Relaxed surfaces of Zr2As3Se (P4mm)

Miller indices refer to the conventional cell with roughly a = 3.8 Å, c = 8.0 Å. A slab's termination, or an adsorbate's site, needn't be the most stable one. Unless it was free, the lattice is the bulk crystal's, which may come from another functional.

A (001) slab (6 As, 2 Se and 4 Zr atoms), relaxed in PBEsol with the first 4 atoms held:
12
Lattice="3.761 0 0 0 3.761 0 0 0 29.1002" pbc="T T F"
Zr 0 0 12.65
Se 1.881 1.881 13.58
As 0 0 15.52
Zr 1.881 1.881 16.426
As 0 0 7.51
Zr 1.881 1.881 8.399
As 1.881 0 10.522
As 0 1.881 10.522
As 1.881 0 18.565
As 0 1.881 18.565
Zr 0 0 20.615
Se 1.881 1.881 21.685

A (111) slab (15 As, 5 Se and 10 Zr atoms), relaxed in PBEsol with the first 8 atoms held:
30
Lattice="5.3189 0 0 2.6594 8.4492 0 0 0 26.2855" pbc="T T F"
Zr 5.319 2.742 11.213
Zr 2.659 6.77 12.549
Se 5.319 7.653 12.841
As 3.989 4.344 13.145
As 6.649 4.344 13.145
As 5.319 1.045 13.452
Zr 2.659 1.905 13.737
Zr 5.319 5.933 15.073
Se 2.659 0.772 7.742
As 4.023 6.01 7.938
As 6.615 6.01 7.938
Zr 2.659 8.386 7.89
As 5.319 2.698 8.388
Zr 2.659 3.48 8.796
Zr 5.319 7.594 10.033
Se 5.319 0.061 10.451
As 3.982 5.192 10.557
As 6.656 5.192 10.557
As 2.659 1.858 10.965
Se 2.659 6.833 15.345
As 1.334 3.479 15.745
As 3.985 3.479 15.745
As 2.659 0.206 15.83
Zr 5.319 1.074 16.235
Zr 2.659 5.147 17.531
Se 5.319 5.955 17.885
Zr 2.659 0.255 18.376
As 1.298 2.675 18.354
As 4.021 2.675 18.354
As 2.659 7.87 18.519

A (110) slab (30 As, 10 Se and 20 Zr atoms), relaxed in PBEsol with the first 16 atoms held:
60
Lattice="8.0197 0 0 0 10.6378 0 0 0 28.2972" pbc="T T F"
As 5.899 1.33 12.819
As 5.899 3.989 12.819
As 5.899 6.649 12.819
As 5.899 9.308 12.819
Se 0.925 0 14.149
Zr 3.771 0 14.149
As 2.864 2.659 14.149
Zr 8.015 2.659 14.149
Se 0.925 5.319 14.149
Zr 3.771 5.319 14.149
As 2.864 7.978 14.149
Zr 8.015 7.978 14.149
As 5.899 1.33 15.478
As 5.899 3.989 15.478
As 5.899 6.649 15.478
As 5.899 9.308 15.478
As 5.788 1.448 7.581
As 5.797 3.872 7.57
As 2.954 7.981 8.728
Se 0.83 5.344 8.786
Se 0.827 10.616 8.788
As 2.77 2.662 8.86
Zr 7.961 2.661 8.967
Zr 3.62 0.034 9.089
Zr 3.625 5.287 9.084
Zr 0.188 7.982 9.18
As 5.888 6.685 9.857
As 5.882 9.281 9.886
As 5.847 1.303 10.115
As 5.854 4.025 10.107
Zr 8.001 0.001 11.47
Se 0.905 2.662 11.519
Zr 3.731 2.663 11.514
Zr 7.996 5.321 11.464
Zr 3.805 7.974 11.458
As 2.835 5.326 11.57
Se 0.991 7.976 11.606
As 2.828 10.631 11.578
As 2.795 0.002 16.682
Se 0.944 2.657 16.747
As 2.871 5.318 16.744
Se 0.949 7.983 16.741
Zr 3.771 2.659 16.804
Zr 0.018 5.319 16.812
Zr 3.769 7.98 16.805
Zr 7.961 0.006 16.872
As 5.888 3.962 18.191
As 5.894 6.672 18.183
As 5.864 1.299 18.449
As 5.867 9.338 18.436
Zr 3.492 -0.001 19.119
Zr 0.076 2.697 19.235
Zr 0.076 7.946 19.236
Zr 3.737 5.32 19.283
Se 0.949 5.319 19.434
As 2.884 2.65 19.498
As 2.883 7.989 19.493
Se 0.744 0.003 19.618
As 5.953 4.104 20.713
As 5.955 6.543 20.703
